Relaxed surfaces of CsGaSi9Ti4HfTe2Zr (Pmm2)

Miller indices refer to the conventional cell with roughly a = 3.6 Å, b = 3.6 Å, c = 26.3 Å. A slab's termination, or an adsorbate's site, needn't be the most stable one. Unless it was free, the lattice is the bulk crystal's, which may come from another functional.

A (001) slab (2 Cs, 2 Ga, 2 Hf, 18 Si, 4 Te, 8 Ti and 2 Zr atoms), relaxed in r2SCAN+rVV10 with the first 32 atoms held:
38
Lattice="5.0935 0 0 -0.0007 5.0935 0 0 0 42.669" pbc="T T F"
Zr 2.547 0 12.505
Zr 0 2.547 12.505
Si 1.273 1.273 14.6
Si 3.82 1.273 14.606
Si 1.273 3.82 14.606
Si 3.82 3.82 14.6
Ti 0 0 16.585
Ti 2.546 2.547 16.585
Si 2.547 0 17.202
Si 0 2.547 17.202
Si 1.273 1.273 18.796
Si 3.82 3.82 18.796
Ti 3.82 1.273 19.3
Ti 1.273 3.82 19.3
Ga 0 0 21.35
Si 2.547 0 21.35
Si 0 2.547 21.35
Ga 2.546 2.547 21.35
Ti 1.273 1.273 23.402
Ti 3.82 3.82 23.402
Si 3.82 1.273 23.901
Si 1.273 3.82 23.901
Si 2.547 0 25.494
Si 0 2.547 25.494
Ti 0 0 26.122
Ti 2.546 2.547 26.122
Si 1.273 1.273 28.098
Si 3.82 1.273 28.101
Si 1.273 3.82 28.101
Si 3.82 3.82 28.098
Hf 2.547 0 30.155
Hf 0 2.547 30.155
Cs 2.547 0 8.264
Te 0 0 11.003
Te 2.546 2.547 11.003
Te 0 0 31.635
Te 2.546 2.547 31.635
Cs 0 2.547 34.4

A (111) slab (5 Cs, 5 Ga, 5 Hf, 45 Si, 10 Te, 20 Ti and 5 Zr atoms), relaxed in r2SCAN+rVV10 with the first 33 atoms held:
95
Lattice="5.0935 0 0 2.5471 26.4121 0 0 0 28.6549" pbc="T T F"
Si 1.272 6.102 12.243
Si 3.819 6.106 12.244
Ti 5.093 20.932 12.401
Si 2.546 21.546 12.46
Si 2.546 25.675 12.86
Ga 5.093 25.675 12.86
Si 5.092 3.388 13.26
Ti 2.546 4.013 13.32
Si 3.819 18.84 13.477
Si 6.366 18.834 13.477
Hf 5.092 8.027 13.709
Te 2.546 9.515 13.853
Si 6.366 23.01 13.881
Ti 3.819 23.512 13.93
Cs 5.092 12.331 14.126
Ti 3.819 1.183 14.326
Si 1.272 1.68 14.374
Te 2.546 15.111 14.395
Zr 5.092 16.626 14.542
Si 1.272 5.86 14.779
Si 3.819 5.856 14.778
Ti 2.546 20.687 14.936
Si 5.092 21.301 14.995
Ga 2.546 25.429 15.395
Si 5.092 25.43 15.395
Si 2.545 3.143 15.795
Ti 5.092 3.767 15.855
Si 3.819 18.588 16.012
Si 6.366 18.595 16.012
Hf 2.545 7.781 16.244
Te 5.092 9.27 16.388
Si 3.819 22.764 16.416
Ti 6.366 23.266 16.465
Cs 5.086 13.079 7.654
Te 2.548 9.585 8.139
Si 5.074 3.824 8.193
Ti 2.52 4.327 8.504
Si 3.8 19.547 8.588
Si 6.343 19.575 8.596
Te 2.538 15.826 8.791
Si 6.386 23.56 8.822
Hf 5.095 8.406 8.856
Ti 3.851 23.902 9.03
Si 1.253 2.118 9.24
Ti 3.805 1.766 9.443
Zr 5.084 17.314 9.378
Si 3.841 6.247 9.69
Si 1.263 6.25 9.696
Si 5.079 21.665 9.662
Ti 2.538 21.3 9.968
Si 5.092 25.937 10.025
Ga 2.534 25.912 10.235
Si 2.521 3.568 10.844
Ti 5.11 4.191 10.866
Cs 2.546 12.649 10.994
Si 3.838 19.112 10.973
Si 6.364 19.122 10.979
Hf 2.548 8.246 11.133
Te 5.092 9.855 11.234
Si 3.869 23.203 11.393
Ti 6.388 23.712 11.455
Te 5.094 15.388 11.685
Ti 1.245 1.434 11.821
Si 3.799 1.859 11.916
Zr 2.547 16.873 11.9
Ti 1.276 0.963 16.838
Si 3.857 1.518 16.913
Te 5.094 14.808 17.071
Zr 2.549 16.398 17.125
Cs 2.547 12.044 17.186
Si 1.257 5.585 17.261
Si 3.821 5.584 17.27
Ti 5.104 20.511 17.399
Si 2.517 21.149 17.493
Si 2.524 25.195 17.892
Ga 5.061 25.211 17.862
Ti 2.492 3.405 18.326
Si 3.84 18.444 18.55
Si 6.351 18.444 18.567
Si 5.036 2.99 18.652
Hf 5.067 7.406 18.764
Ti 3.857 23.029 18.97
Si 6.403 22.635 19.211
Ti 3.805 0.681 19.283
Te 2.525 8.878 19.295
Si 1.275 1.136 19.513
Zr 5.094 16.291 19.489
Si 1.232 5.199 19.654
Si 3.779 5.22 19.663
Ti 2.551 20.324 19.796
Si 5.097 20.81 20.069
Te 2.544 15.041 20.157
Si 5.185 24.915 20.284
Ga 2.641 25.037 20.393
Cs 5.08 11.731 20.539

A (113) slab (5 Cs, 5 Ga, 5 Hf, 45 Si, 10 Te, 20 Ti and 5 Zr atoms), relaxed in r2SCAN+rVV10 with the first 33 atoms held:
95
Lattice="5.0935 0 0 2.5479 27.3768 0 0 0 28.5852" pbc="T T F"
Si 3.82 17.696 12.42
Si 6.366 17.702 12.422
Ti 6.367 26.86 12.431
Te 5.093 13.868 12.634
Si 3.82 27.339 12.571
Hf 5.092 6.323 13.093
Zr 2.546 15.329 13.058
Ga 2.546 24.533 13.081
Si 5.093 24.534 13.081
Te 2.546 7.759 13.51
Si 3.82 21.725 13.591
Si 1.272 3.995 13.743
Si 3.819 3.992 13.742
Ti 6.366 22.21 13.732
Si 2.545 1.137 14.238
Ti 5.093 19.247 14.197
Cs 5.092 10.475 14.3
Ti 5.092 1.739 14.413
Si 2.546 19.839 14.369
Si 3.819 16.992 14.868
Si 6.366 16.985 14.866
Ti 3.82 26.149 14.877
Si 6.366 26.628 15.016
Te 2.546 13.157 15.079
Hf 2.545 5.612 15.539
Zr 5.092 14.619 15.504
Si 2.546 23.823 15.527
Ga 5.093 23.822 15.527
Te 5.092 7.048 15.956
Si 6.366 21.015 16.037
Si 1.272 3.281 16.187
Si 3.818 3.285 16.188
Ti 3.819 21.499 16.178
Te 2.539 8.741 7.886
Cs 5.087 12.244 8.068
Ga 2.577 25.883 8.253
Hf 5.085 7.477 8.412
Si 5.122 25.853 8.357
Si 3.828 23.194 8.614
Si 1.253 5.203 8.881
Si 3.817 5.197 8.889
Ti 6.353 23.602 8.967
Si 2.524 2.514 9.293
Si 2.504 21.272 9.323
Ti 5.033 20.792 9.497
Ti 5.09 3.03 9.676
Si 3.859 0.611 9.82
Te 2.541 14.774 9.778
Ti 1.31 0.165 9.989
Si 3.781 18.494 10.044
Si 6.339 18.494 10.001
Hf 2.541 6.953 10.586
Zr 5.085 16.116 10.617
Si 2.526 25.216 10.664
Ga 5.063 25.214 10.703
Te 5.085 8.54 10.985
Si 6.371 22.365 11.181
Si 1.267 4.651 11.317
Si 3.822 4.656 11.316
Cs 2.544 11.324 11.333
Ti 3.794 22.879 11.291
Si 5.051 1.739 11.784
Ti 2.517 20.017 11.83
Ti 2.539 2.401 11.97
Si 5.073 20.489 11.964
Si 5.101 0.495 16.611
Ti 2.538 18.575 16.636
Ti 2.547 0.995 16.781
Si 5.035 19.201 16.755
Cs 2.542 9.656 17.232
Si 3.81 16.321 17.284
Si 6.358 16.33 17.294
Ti 6.367 25.516 17.284
Si 3.855 25.993 17.389
Te 5.081 12.404 17.678
Hf 5.095 4.86 17.953
Zr 2.536 13.987 18.034
Ga 2.519 23.118 18.112
Si 5.079 23.075 18.212
Ti 6.337 20.714 18.483
Si 1.278 2.536 18.623
Si 3.817 2.519 18.571
Si 3.787 20.323 18.625
Te 2.547 6.19 18.751
Ti 5.057 17.97 18.921
Ti 5.098 0.25 19.066
Si 5.12 27.192 19.232
Si 2.487 18.46 19.324
Ti 3.888 24.915 19.609
Si 3.817 15.801 19.707
Si 6.332 15.796 19.726
Si 6.423 25.295 19.924
Zr 5.087 13.503 20.289
Cs 5.089 8.864 20.504
Te 2.538 12.198 20.78

A (110) slab (5 Cs, 5 Ga, 5 Hf, 45 Si, 10 Te, 20 Ti and 5 Zr atoms), relaxed in r2SCAN+rVV10 with the first 27 atoms held:
95
Lattice="5.0935 0 0 0 26.289 0 0 0 29.1139" pbc="T T F"
Ti 1.272 2.052 13.284
Si 3.819 2.551 13.284
Si 1.272 6.747 13.284
Si 3.819 6.751 13.284
Si 1.272 19.538 13.284
Si 3.819 19.545 13.284
Si 1.272 23.735 13.284
Ti 3.819 24.239 13.284
Ga 2.546 -0.001 14.557
Si 5.092 0 14.557
Si 5.092 4.144 14.557
Ti 2.546 4.772 14.557
Hf 5.092 8.805 14.557
Te 2.546 10.3 14.557
Cs 5.092 13.129 14.557
Te 2.546 15.922 14.557
Zr 5.092 17.444 14.557
Ti 2.546 21.524 14.557
Si 5.092 22.141 14.557
Ti 3.819 2.052 15.83
Si 1.272 2.551 15.83
Si 3.819 6.747 15.83
Si 1.272 6.751 15.83
Si 1.272 19.545 15.83
Si 3.819 19.538 15.83
Si 3.819 23.735 15.83
Ti 1.272 24.239 15.83
Cs 5.093 13.284 8.043
Si 1.303 23.794 8.179
Si 1.266 19.838 8.365
Si 3.827 19.823 8.353
Ti 3.862 24.213 8.397
Te 2.535 9.849 8.874
Te 2.548 16.128 8.907
Si 0.001 22.021 9.207
Si 5.001 0.023 9.429
Zr 0.005 17.662 9.354
Ga 2.469 0.087 9.472
Si 5.069 4.178 9.479
Ti 2.55 21.698 9.578
Ti 2.518 4.693 9.696
Hf 5.08 8.734 9.692
Si 1.27 2.479 10.514
Si 1.246 6.676 10.736
Si 3.827 6.675 10.736
Ti 3.815 2.116 10.785
Si 1.28 19.613 10.777
Si 3.847 19.604 10.769
Si 3.873 23.72 10.803
Ti 1.289 24.238 10.797
Cs 2.549 13.157 11.405
Te 0.006 15.951 11.827
Te 5.09 10.394 11.929
Zr 2.554 17.45 11.897
Si 2.528 0.001 12.007
Ga 5.07 0.006 11.986
Hf 2.543 8.793 11.986
Ti 0.014 21.564 12.028
Si 2.495 4.074 12.074
Ti 5.085 4.734 12.098
Si 2.561 22.162 12.065
Si 2.56 4.126 17.047
Ti 5.085 21.566 17.014
Si 2.495 22.215 17.042
Si 2.527 0.002 17.107
Ti 0.013 4.733 17.083
Zr 2.545 17.454 17.143
Ga 5.069 26.286 17.13
Hf 2.554 8.805 17.2
Te 5.091 15.863 17.239
Te 0.006 10.29 17.255
Cs 2.549 13.127 17.67
Ti 1.292 2.055 18.318
Si 3.875 2.578 18.313
Si 1.279 6.682 18.33
Si 3.845 6.689 18.339
Ti 3.814 24.176 18.33
Si 1.246 19.621 18.376
Si 3.829 19.622 18.373
Si 1.269 23.811 18.599
Ti 2.518 21.6 19.422
Ti 2.548 4.613 19.533
Zr 5.082 17.566 19.505
Si 5.068 22.109 19.635
Ga 2.472 26.209 19.642
Hf 0.004 8.612 19.707
Si 5.003 26.271 19.687
Si 5.092 4.291 19.908
Te 2.548 10.12 20.121
Te 2.536 16.384 20.288
Ti 3.865 2.09 20.717
Si 1.268 6.485 20.744
Si 3.829 6.496 20.758
Si 1.305 2.522 20.931
Cs 5.091 13.078 21.003

A (113) slab (5 Cs, 5 Ga, 5 Hf, 45 Si, 10 Te, 20 Ti and 5 Zr atoms), relaxed in r2SCAN+rVV10 with the first 42 atoms held:
95
Lattice="5.0935 0 0 2.5479 27.3768 0 0 0 29.874" pbc="T T F"
Si 6.367 22.436 12.434
Si 1.272 4.702 12.585
Si 3.819 4.706 12.586
Ti 3.82 22.92 12.575
Ti 2.546 19.958 13.04
Si 5.092 1.847 13.081
Cs 2.546 11.186 13.143
Si 5.093 20.55 13.212
Ti 2.546 2.45 13.256
Si 3.82 17.696 13.709
Si 6.366 17.702 13.711
Ti 6.367 26.86 13.72
Te 5.093 13.868 13.922
Si 3.82 27.339 13.859
Zr 2.546 15.329 14.347
Hf 5.092 6.323 14.382
Ga 2.546 24.533 14.37
Si 5.093 24.534 14.37
Te 2.546 7.759 14.799
Si 3.82 21.725 14.88
Si 1.272 3.995 15.032
Si 3.819 3.992 15.03
Ti 6.366 22.21 15.021
Si 2.545 1.137 15.527
Ti 5.093 19.247 15.486
Cs 5.092 10.475 15.589
Ti 5.092 1.739 15.702
Si 2.546 19.839 15.658
Si 3.819 16.992 16.156
Si 6.366 16.985 16.155
Ti 3.82 26.149 16.166
Si 6.366 26.628 16.305
Te 2.546 13.157 16.368
Hf 2.545 5.612 16.827
Zr 5.092 14.619 16.793
Si 2.546 23.823 16.816
Ga 5.093 23.822 16.816
Te 5.092 7.048 17.245
Si 6.366 21.015 17.326
Si 1.272 3.281 17.476
Si 3.818 3.285 17.477
Ti 3.819 21.499 17.466
Si 5.085 3.237 8.195
Ti 2.54 3.66 8.576
Si 1.273 1.368 8.863
Ti 3.834 0.938 9.017
Te 2.555 8.827 9.18
Ga 2.673 25.822 9.404
Si 5.238 25.93 9.394
Cs 5.095 12.125 9.645
Hf 5.104 7.556 9.653
Si 3.85 23.135 9.876
Si 1.272 5.299 10.112
Si 3.847 5.3 10.111
Ti 6.385 23.576 10.215
Si 2.54 21.273 10.62
Si 2.546 2.442 10.729
Ti 5.068 20.764 10.763
Ti 5.123 3.06 10.879
Te 2.546 14.692 11.17
Ti 1.267 0.164 11.264
Si 3.811 18.441 11.312
Si 6.339 18.443 11.271
Si 3.817 0.537 11.455
Hf 2.551 7.01 11.883
Zr 5.093 16.085 11.91
Si 2.559 25.223 11.902
Ga 5.101 25.234 11.887
Te 5.094 8.571 12.256
Ti 2.546 18.577 17.925
Ti 2.504 0.938 18.062
Si 5.051 19.195 18.051
Si 5.045 0.468 18.273
Ti 6.378 25.475 18.509
Cs 2.542 9.647 18.562
Si 3.814 16.318 18.571
Si 6.367 16.321 18.58
Si 3.827 25.893 18.831
Te 5.086 12.394 18.957
Hf 5.07 4.797 19.267
Zr 2.543 13.983 19.319
Si 5.236 23.081 19.302
Ga 2.676 23.235 19.317
Si 1.225 2.437 19.73
Si 3.779 2.473 19.746
Ti 6.373 20.698 19.772
Si 3.807 20.279 19.937
Te 2.526 6.159 20.05
Ti 5.077 17.95 20.215
Si 2.498 18.417 20.617
Si 3.825 15.793 20.996
Si 6.337 15.78 21.016
Zr 5.091 13.488 21.572
Cs 5.08 8.822 21.801
Te 2.541 12.18 22.057

A (112) slab (5 Cs, 5 Ga, 5 Hf, 45 Si, 10 Te, 20 Ti and 5 Zr atoms), relaxed in r2SCAN+rVV10 with the first 31 atoms held:
95
Lattice="5.0935 0 0 0.0007 26.7779 0 0 0 28.1952" pbc="T T F"
Te 5.093 14.662 12.125
Si 5.092 2.615 12.385
Zr 2.546 16.157 12.415
Si 3.82 22.575 12.361
Ti 2.546 3.231 12.504
Ti 1.273 23.07 12.457
Ti 3.819 0.319 13.237
Ti 5.093 20.162 13.191
Si 1.272 0.809 13.332
Hf 5.092 7.191 13.271
Si 2.546 20.767 13.308
Te 2.546 8.659 13.556
Si 1.272 4.933 14.131
Si 3.819 4.929 14.13
Cs 5.092 11.436 14.094
Si 1.272 17.971 14.063
Si 3.819 17.977 14.064
Si 2.546 24.84 14.097
Ga 5.093 24.84 14.097
Te 2.546 14.178 14.625
Si 2.545 2.131 14.885
Zr 5.092 15.672 14.915
Si 1.272 22.09 14.861
Ti 5.092 2.747 15.005
Ti 3.819 22.585 14.957
Ti 2.546 19.678 15.691
Ti 1.272 26.613 15.737
Si 3.818 0.325 15.832
Hf 2.545 6.706 15.772
Si 5.092 20.283 15.808
Te 5.092 8.174 16.056
Cs 5.091 12.619 7.723
Te 2.559 9.137 7.858
Si 1.245 1.739 8.3
Si 2.567 21.672 8.304
Ti 3.794 1.271 8.441
Ti 0.021 21.169 8.438
Hf 0.017 7.947 8.505
Si 1.273 19.021 9.123
Si 3.793 19.021 9.142
Ga 0.088 25.723 9.066
Si 2.633 25.814 9.054
Si 1.275 5.722 9.16
Si 3.822 5.731 9.192
Te 2.542 15.299 9.186
Si 2.545 3.153 9.722
Si 1.287 23.148 9.664
Zr 5.087 16.695 9.919
Ti 3.829 23.473 9.979
Ti 0.002 3.604 10.066
Hf 2.543 7.621 10.724
Ti 1.256 0.799 10.794
Ti 2.555 20.704 10.801
Si 3.774 1.277 10.894
Si 0.04 21.273 10.886
Te 5.089 9.229 10.974
Cs 2.545 12.024 11.065
Si 1.262 5.385 11.64
Si 3.82 5.399 11.646
Si 1.259 18.473 11.558
Si 3.832 18.463 11.556
Si 0.028 25.327 11.577
Ga 2.578 25.319 11.57
Si 3.818 17.505 16.546
Si 1.26 4.428 16.634
Si 3.829 4.438 16.635
Si 1.263 17.518 16.554
Si 0.026 24.356 16.612
Ga 2.577 24.361 16.625
Cs 2.546 10.874 17.098
Si 0.039 1.627 17.305
Te 5.091 13.634 17.271
Si 3.771 21.616 17.3
Ti 2.553 2.21 17.395
Ti 1.255 22.106 17.406
Zr 2.545 15.242 17.482
Ti 0.002 19.309 18.127
Hf 5.087 6.18 18.241
Ti 3.827 26.21 18.216
Si 2.548 19.719 18.485
Si 1.285 26.532 18.532
Te 2.543 7.566 18.926
Si 1.272 17.189 19.034
Si 3.826 17.182 18.996
Si 1.267 3.901 19.081
Si 3.798 3.9 19.06
Si 2.638 23.873 19.139
Ga 0.086 23.963 19.119
Ti 0.019 1.744 19.752
Zr 0.021 14.953 19.775
Ti 3.792 21.63 19.753
Si 2.564 1.234 19.887
Si 1.245 21.143 19.891
Cs 0.003 10.367 20.428
Te 2.562 13.714 20.392

A (110) slab (5 Cs, 5 Ga, 5 Hf, 45 Si, 10 Te, 20 Ti and 5 Zr atoms), relaxed in r2SCAN+rVV10 with the first 38 atoms held:
95
Lattice="5.0935 0 0 0 26.289 0 0 0 27.8405" pbc="T T F"
Si 2.546 0 12.01
Ga 5.093 -0.001 12.01
Si 2.546 4.144 12.01
Ti 5.093 4.772 12.01
Hf 2.546 8.805 12.01
Te 5.093 10.3 12.01
Cs 2.546 13.129 12.01
Te 5.093 15.922 12.01
Zr 2.546 17.444 12.01
Ti 5.093 21.524 12.01
Si 2.546 22.141 12.01
Ti 1.272 2.052 13.284
Si 3.819 2.551 13.284
Si 1.272 6.747 13.284
Si 3.819 6.751 13.284
Si 1.272 19.538 13.284
Si 3.819 19.545 13.284
Si 1.272 23.735 13.284
Ti 3.819 24.239 13.284
Ga 2.546 -0.001 14.557
Si 5.092 0 14.557
Si 5.092 4.144 14.557
Ti 2.546 4.772 14.557
Hf 5.092 8.805 14.557
Te 2.546 10.3 14.557
Cs 5.092 13.129 14.557
Te 2.546 15.922 14.557
Zr 5.092 17.444 14.557
Ti 2.546 21.524 14.557
Si 5.092 22.141 14.557
Ti 3.819 2.052 15.83
Si 1.272 2.551 15.83
Si 3.819 6.747 15.83
Si 1.272 6.751 15.83
Si 1.272 19.545 15.83
Si 3.819 19.538 15.83
Si 3.819 23.735 15.83
Ti 1.272 24.239 15.83
Si 3.792 2.522 8.2
Si 1.299 23.781 8.197
Ti 1.229 2.125 8.382
Si 1.284 6.578 8.373
Si 3.832 6.562 8.383
Cs 5.092 13.14 8.405
Si 1.257 19.748 8.383
Si 3.807 19.729 8.375
Ti 3.861 24.171 8.382
Te 2.539 16.061 9.127
Si 5.089 0.004 9.23
Si 0.012 4.331 9.201
Te 2.553 10.175 9.177
Si 5.081 21.969 9.202
Ga 2.543 0.002 9.428
Zr 5.086 17.585 9.443
Hf 0.006 8.674 9.479
Ti 2.556 4.67 9.557
Ti 2.537 21.632 9.556
Ti 3.789 2.091 10.805
Si 1.213 2.62 10.789
Si 1.256 6.723 10.793
Si 3.823 6.714 10.798
Si 1.27 19.574 10.797
Si 3.839 19.564 10.791
Si 3.876 23.673 10.79
Ti 1.301 24.197 10.805
Ti 5.09 4.722 17.027
Ti 0.003 21.58 17.024
Si 2.544 0 17.074
Ga 5.091 0.001 17.053
Si 2.583 4.061 17.055
Hf 2.545 8.79 17.135
Si 2.509 22.227 17.056
Te 0 10.399 17.192
Zr 2.548 17.458 17.152
Te 5.093 15.85 17.259
Cs 2.546 13.134 17.763
Ti 1.244 2.06 18.35
Si 1.257 6.669 18.378
Si 3.839 6.669 18.389
Si 1.253 19.632 18.385
Si 3.836 19.632 18.371
Ti 3.846 24.231 18.35
Si 3.793 2.438 18.62
Si 1.297 23.852 18.62
Ti 2.551 4.676 19.425
Hf 0.003 8.73 19.423
Ti 2.54 21.618 19.428
Zr 5.091 17.583 19.509
Si 0.005 26.281 19.501
Ga 2.552 0.008 19.574
Si 0.004 4.155 19.653
Si 5.087 22.128 19.652
Te 2.551 9.866 20.251
Te 2.542 16.383 20.317
Cs 5.092 13.272 21.032

A (112) slab (5 Cs, 5 Ga, 5 Hf, 45 Si, 10 Te, 20 Ti and 5 Zr atoms), relaxed in r2SCAN+rVV10 with the first 41 atoms held:
95
Lattice="5.0935 0 0 0.0007 26.7779 0 0 0 29.8042" pbc="T T F"
Si 1.272 5.413 12.436
Si 3.819 5.417 12.436
Cs 2.546 11.92 12.399
Ga 2.546 25.324 12.402
Si 5.093 25.324 12.402
Te 5.093 14.662 12.931
Si 5.092 2.615 13.191
Zr 2.546 16.157 13.22
Si 3.82 22.575 13.166
Ti 2.546 3.231 13.31
Ti 1.273 23.07 13.262
Ti 3.819 0.319 14.043
Ti 5.093 20.162 13.996
Si 1.272 0.809 14.138
Hf 5.092 7.191 14.077
Si 2.546 20.767 14.113
Te 2.546 8.659 14.361
Si 1.272 4.933 14.937
Si 3.819 4.929 14.936
Cs 5.092 11.436 14.9
Si 1.272 17.971 14.869
Si 3.819 17.977 14.87
Si 2.546 24.84 14.902
Ga 5.093 24.84 14.902
Te 2.546 14.178 15.431
Si 2.545 2.131 15.691
Zr 5.092 15.672 15.72
Si 1.272 22.09 15.667
Ti 5.092 2.747 15.81
Ti 3.819 22.585 15.763
Ti 2.546 19.678 16.496
Ti 1.272 26.613 16.543
Si 3.818 0.325 16.638
Hf 2.545 6.706 16.577
Si 5.092 20.283 16.614
Te 5.092 8.174 16.862
Cs 2.545 10.951 17.4
Si 1.272 17.493 17.37
Si 3.819 17.486 17.369
Ga 2.546 24.355 17.403
Si 5.092 24.356 17.403
Si 5.088 3.559 8.201
Ti 2.542 4.008 8.54
Te 2.559 9.224 8.681
Cs 5.082 12.58 8.888
Si 1.271 1.751 9.036
Ti 3.833 1.344 9.228
Hf 0.014 7.995 9.262
Ga 0.11 25.679 9.847
Si 2.674 25.791 9.849
Si 1.274 5.785 9.918
Si 3.85 5.785 9.917
Te 2.527 15.299 10.116
Si 1.222 19.105 10.092
Si 3.773 19.068 10.075
Si 1.279 23.082 10.584
Zr 5.07 16.774 10.724
Si 2.549 2.995 10.795
Ti 0.031 3.624 10.888
Ti 3.827 23.518 10.871
Si 5.043 21.185 11.319
Ti 1.267 0.777 11.539
Hf 2.552 7.648 11.526
Ti 2.502 20.753 11.583
Si 3.819 1.16 11.69
Te 0.001 9.241 11.763
Si 1.255 18.475 12.425
Si 3.827 18.477 12.417
Si 1.255 4.427 17.379
Si 3.823 4.424 17.388
Te 0.002 13.611 18.089
Si 3.818 21.739 18.114
Ti 2.5 2.162 18.224
Zr 2.552 15.209 18.286
Ti 1.267 22.127 18.267
Si 5.041 1.723 18.486
Ti 0.03 19.289 18.917
Ti 3.828 26.165 18.936
Hf 5.067 6.107 19.042
Si 2.547 19.904 19.012
Si 1.279 26.609 19.219
Te 2.526 7.561 19.627
Si 1.224 3.818 19.719
Si 3.775 3.851 19.737
Si 1.273 17.126 19.887
Si 3.852 17.125 19.885
Si 2.677 23.886 19.955
Ga 0.113 24.007 19.955
Zr 0.013 14.903 20.628
Ti 3.834 21.556 20.576
Si 1.269 21.15 20.771
Cs 5.082 10.365 20.906
Te 2.558 13.628 21.17
Ti 2.542 18.896 21.27
Si 5.088 19.333 21.602

A (111) slab (5 Cs, 5 Ga, 5 Hf, 45 Si, 10 Te, 20 Ti and 5 Zr atoms), relaxed in r2SCAN+rVV10 with the first 45 atoms held:
95
Lattice="5.0935 0 0 2.5471 26.4121 0 0 0 30.7404" pbc="T T F"
Si 2.546 25.675 12.411
Ga 5.093 25.675 12.411
Si 5.092 3.388 12.81
Ti 2.546 4.013 12.871
Si 3.819 18.84 13.028
Si 6.366 18.834 13.027
Hf 5.092 8.027 13.26
Te 2.546 9.515 13.404
Si 6.366 23.01 13.432
Ti 3.819 23.512 13.481
Cs 5.092 12.331 13.677
Ti 3.819 1.183 13.876
Si 1.272 1.68 13.924
Te 2.546 15.111 13.946
Zr 5.092 16.626 14.093
Si 1.272 5.86 14.329
Si 3.819 5.856 14.329
Ti 2.546 20.687 14.486
Si 5.092 21.301 14.546
Ga 2.546 25.429 14.946
Si 5.092 25.43 14.946
Si 2.545 3.143 15.345
Ti 5.092 3.767 15.406
Si 3.819 18.588 15.562
Si 6.366 18.595 15.563
Hf 2.545 7.781 15.795
Te 5.092 9.27 15.939
Si 3.819 22.764 15.967
Ti 6.366 23.266 16.016
Cs 2.545 12.085 16.212
Ti 1.272 0.938 16.411
Si 3.818 1.434 16.459
Te 5.092 14.865 16.481
Zr 2.545 16.381 16.628
Si 1.272 5.611 16.864
Si 3.818 5.615 16.864
Ti 5.092 20.441 17.021
Si 2.545 21.055 17.081
Si 2.545 25.184 17.481
Ga 5.092 25.184 17.481
Si 5.092 2.897 17.88
Ti 2.545 3.522 17.941
Si 3.818 18.349 18.098
Si 6.365 18.342 18.097
Hf 5.092 7.536 18.33
Cs 5.079 13.18 7.284
Te 2.54 9.53 7.711
Te 2.522 16.222 8.268
Hf 5.09 8.368 8.461
Zr 5.061 17.267 9.231
Si 1.243 6.2 9.312
Si 3.818 6.197 9.326
Si 2.484 3.577 10.202
Ti 5.06 4.197 10.475
Cs 2.54 12.63 10.478
Si 3.817 19.208 10.559
Si 6.349 19.2 10.585
Hf 2.537 8.224 10.677
Te 5.082 9.861 10.805
Si 3.869 23.212 10.852
Ti 6.426 23.723 11.104
Si 3.804 1.931 11.252
Te 5.089 15.287 11.253
Ti 1.26 1.503 11.467
Zr 2.541 16.913 11.5
Si 1.267 6.084 11.804
Si 3.811 6.093 11.813
Si 2.53 21.501 11.822
Ti 5.077 20.987 12.026
Si 6.376 22.565 18.479
Ti 3.815 23.016 18.543
Te 2.546 8.977 18.749
Ti 3.804 0.726 18.938
Si 1.301 1.24 18.963
Zr 5.103 16.2 19.166
Si 1.237 5.349 19.411
Si 3.813 5.35 19.363
Te 2.552 14.68 19.363
Ti 2.571 20.309 19.481
Si 5.096 20.878 19.545
Cs 5.096 11.766 19.942
Ga 2.5 24.964 19.947
Si 5.056 24.929 19.988
Ti 5.051 3.153 20.33
Si 2.514 2.66 20.608
Si 3.839 18.209 20.601
Si 6.415 18.212 20.572
Ti 6.409 22.773 21.05
Si 3.853 22.351 21.265
Ti 1.269 0.431 21.359
Si 3.854 0.937 21.621
Ti 5.115 20.093 21.858
Si 2.566 20.531 22.156
Si 2.693 24.625 22.346
Ga 5.268 24.869 22.488
